Relaxed structures: Fm-3m Ar(100) on Fm-3m LiF(100)

5 cells of Ar(100) on 8 of LiF(100), with [031] along [001]; the film is strained by −3.1% and −3.1% in the plane and +5.1% along its normal. The learned potential PET-MAD placed the film on the substrate, for up to three pairs of terminations. DFT then relaxed up to 6 Å on each side of the interface, with the rest of the substrate held and the rest of the film rigid, and the same atoms of each slab alone.

The interface (Ar35F72Li72), relaxed in r2SCAN+rVV10:
179
Lattice="5.6093 5.6093 0 -5.6093 5.6093 0 0 0 50.4" pbc="T T F"
F -1.398 1.402 6.836
F -4.202 4.207 6.836
F -1.398 4.207 6.836
F 1.407 4.207 6.836
F -4.202 7.011 6.836
F -1.398 7.011 6.836
F 1.407 7.011 6.836
F -1.398 9.816 6.836
Li -2.803 2.803 6.918
Li 0.002 2.803 6.918
Li -5.608 5.607 6.918
Li -2.803 5.607 6.918
Li 0.002 5.607 6.918
Li 2.806 5.607 6.918
Li -2.803 8.412 6.918
Li 0.002 8.412 6.918
Li -1.398 1.404 8.852
F -2.802 2.804 8.863
F 0.003 2.804 8.863
Li -4.203 4.209 8.852
Li -1.398 4.209 8.852
Li 1.407 4.209 8.852
F -5.607 5.609 8.863
F -2.802 5.609 8.863
F 0.003 5.609 8.863
F 2.807 5.609 8.863
Li -4.203 7.013 8.852
Li -1.398 7.013 8.852
Li 1.407 7.013 8.852
F -2.802 8.413 8.863
F 0.003 8.413 8.863
Li -1.398 9.818 8.852
Li 0 0 10.852
F -1.402 1.402 10.852
F 1.402 1.402 10.852
Li -2.805 2.805 10.852
Li 0 2.805 10.852
Li 2.805 2.805 10.852
F -4.207 4.207 10.852
F -1.402 4.207 10.852
F 1.402 4.207 10.852
F 4.207 4.207 10.852
Li -2.805 5.609 10.852
Li 0 5.609 10.852
Li 2.805 5.609 10.852
F -1.402 7.012 10.852
F 1.402 7.012 10.852
Li 0 8.414 10.852
F 0 0 12.835
Li -1.402 1.402 12.835
Li 1.402 1.402 12.835
F -2.805 2.805 12.835
F 0 2.805 12.835
F 2.805 2.805 12.835
Li -4.207 4.207 12.835
Li -1.402 4.207 12.835
Li 1.402 4.207 12.835
Li 4.207 4.207 12.835
F -2.805 5.609 12.835
F 0 5.609 12.835
F 2.805 5.609 12.835
Li -1.402 7.012 12.835
Li 1.402 7.012 12.835
F 0 8.414 12.835
Li 0 0 14.818
F -1.402 1.402 14.818
F 1.402 1.402 14.818
Li -2.805 2.805 14.818
Li 0 2.805 14.818
Li 2.805 2.805 14.818
F -4.207 4.207 14.818
F -1.402 4.207 14.818
F 1.402 4.207 14.818
F 4.207 4.207 14.818
Li -2.805 5.609 14.818
Li 0 5.609 14.818
Li 2.805 5.609 14.818
F -1.402 7.012 14.818
F 1.402 7.012 14.818
Li 0 8.414 14.818
F 0 0 16.801
Li -1.402 1.402 16.801
Li 1.402 1.402 16.801
F -2.805 2.805 16.801
F 0 2.805 16.801
F 2.805 2.805 16.801
Li -4.207 4.207 16.801
Li -1.402 4.207 16.801
Li 1.402 4.207 16.801
Li 4.207 4.207 16.801
F -2.805 5.609 16.801
F 0 5.609 16.801
F 2.805 5.609 16.801
Li -1.402 7.012 16.801
Li 1.402 7.012 16.801
F 0 8.414 16.801
Li -0.001 0.001 18.796
F -1.403 1.403 18.799
F 1.402 1.403 18.799
Li -2.805 2.805 18.796
Li 0 2.805 18.796
Li 2.804 2.805 18.796
F -4.207 4.208 18.798
F -1.403 4.207 18.799
F 1.402 4.207 18.799
F 4.206 4.208 18.799
Li -2.805 5.61 18.796
Li -0.001 5.61 18.796
Li 2.804 5.61 18.796
F -1.403 7.012 18.799
F 1.402 7.012 18.799
Li -0.001 8.415 18.796
F -0.001 0.001 20.791
Li -1.403 1.404 20.802
Li 1.401 1.404 20.802
F -2.805 2.806 20.791
F -0.001 2.806 20.792
F 2.804 2.806 20.792
Li -4.208 4.208 20.801
Li -1.403 4.208 20.802
Li 1.401 4.208 20.803
Li 4.206 4.208 20.802
F -2.805 5.611 20.791
F -0.001 5.61 20.792
F 2.804 5.61 20.792
Li -1.403 7.013 20.802
Li 1.402 7.012 20.802
F -0.001 8.415 20.791
Li -0.002 8.415 22.749
Li -0.001 0.001 22.751
F -1.403 1.404 22.812
F 1.401 1.403 22.812
Li -2.806 2.806 22.752
Li -0.001 2.806 22.754
Li 2.804 2.806 22.753
F -4.208 4.208 22.809
F -1.403 4.209 22.813
F 1.402 4.208 22.813
F 4.206 4.208 22.812
Li -2.806 5.61 22.751
Li -0.001 5.611 22.753
Li 2.804 5.611 22.752
F -1.403 7.013 22.812
F 1.401 7.013 22.811
Ar -0.435 3.103 26.419
Ar -3.803 4.233 26.44
Ar 4.049 5.351 26.515
Ar 0.682 6.465 26.467
Ar -2.672 7.602 26.452
Ar 0.745 0.877 29.306
Ar 1.863 4.237 29.315
Ar -1.503 5.357 29.298
Ar 2.988 7.608 29.315
Ar -0.379 8.723 29.319
Ar -0.369 3.12 32.024
Ar -3.734 4.242 32.024
Ar 4.119 5.364 32.024
Ar 0.753 6.485 32.024
Ar -2.613 7.607 32.024
Ar 0.753 0.876 34.744
Ar 1.875 4.242 34.744
Ar -1.491 5.364 34.744
Ar 2.997 7.607 34.744
Ar -0.369 8.729 34.744
Ar -0.369 3.12 37.464
Ar -3.734 4.242 37.464
Ar 4.119 5.364 37.464
Ar 0.753 6.485 37.464
Ar -2.613 7.607 37.464
Ar 0.734 0.871 40.368
Ar 1.856 4.237 40.368
Ar -1.509 5.359 40.368
Ar 2.978 7.603 40.368
Ar -0.387 8.724 40.368
Ar -0.409 3.109 43.173
Ar -3.775 4.231 43.173
Ar 4.078 5.353 43.173
Ar 0.713 6.475 43.173
Ar -2.653 7.597 43.173

The strained slab of Fm-3m Ar(100) alone (Ar35), relaxed in r2SCAN+rVV10:
35
Lattice="5.6093 5.6093 0 -5.6093 5.6093 0 0 0 30.24" pbc="T T F"
Ar -0.208 3.126 6.717
Ar -3.575 4.243 6.72
Ar 4.263 5.373 6.713
Ar 0.902 6.497 6.715
Ar -2.456 7.609 6.711
Ar 2.057 4.256 9.524
Ar -1.308 5.379 9.528
Ar -4.679 6.495 9.528
Ar 3.172 7.62 9.533
Ar -0.194 8.744 9.525
Ar -0.128 3.146 12.379
Ar -3.494 4.268 12.379
Ar 4.359 5.389 12.379
Ar 0.994 6.511 12.379
Ar -2.372 7.633 12.379
Ar 2.115 4.268 15.1
Ar -1.25 5.389 15.1
Ar -4.616 6.511 15.1
Ar 3.237 7.633 15.1
Ar -0.128 8.755 15.1
Ar -0.128 3.146 17.82
Ar -3.494 4.268 17.82
Ar 4.359 5.389 17.82
Ar 0.994 6.511 17.82
Ar -2.372 7.633 17.82
Ar 2.097 4.263 20.724
Ar -1.269 5.385 20.724
Ar -4.634 6.507 20.724
Ar 3.219 7.628 20.724
Ar -0.147 8.75 20.724
Ar -0.169 3.135 23.529
Ar -3.534 4.257 23.529
Ar 4.319 5.379 23.529
Ar 0.953 6.501 23.529
Ar -2.412 7.623 23.529
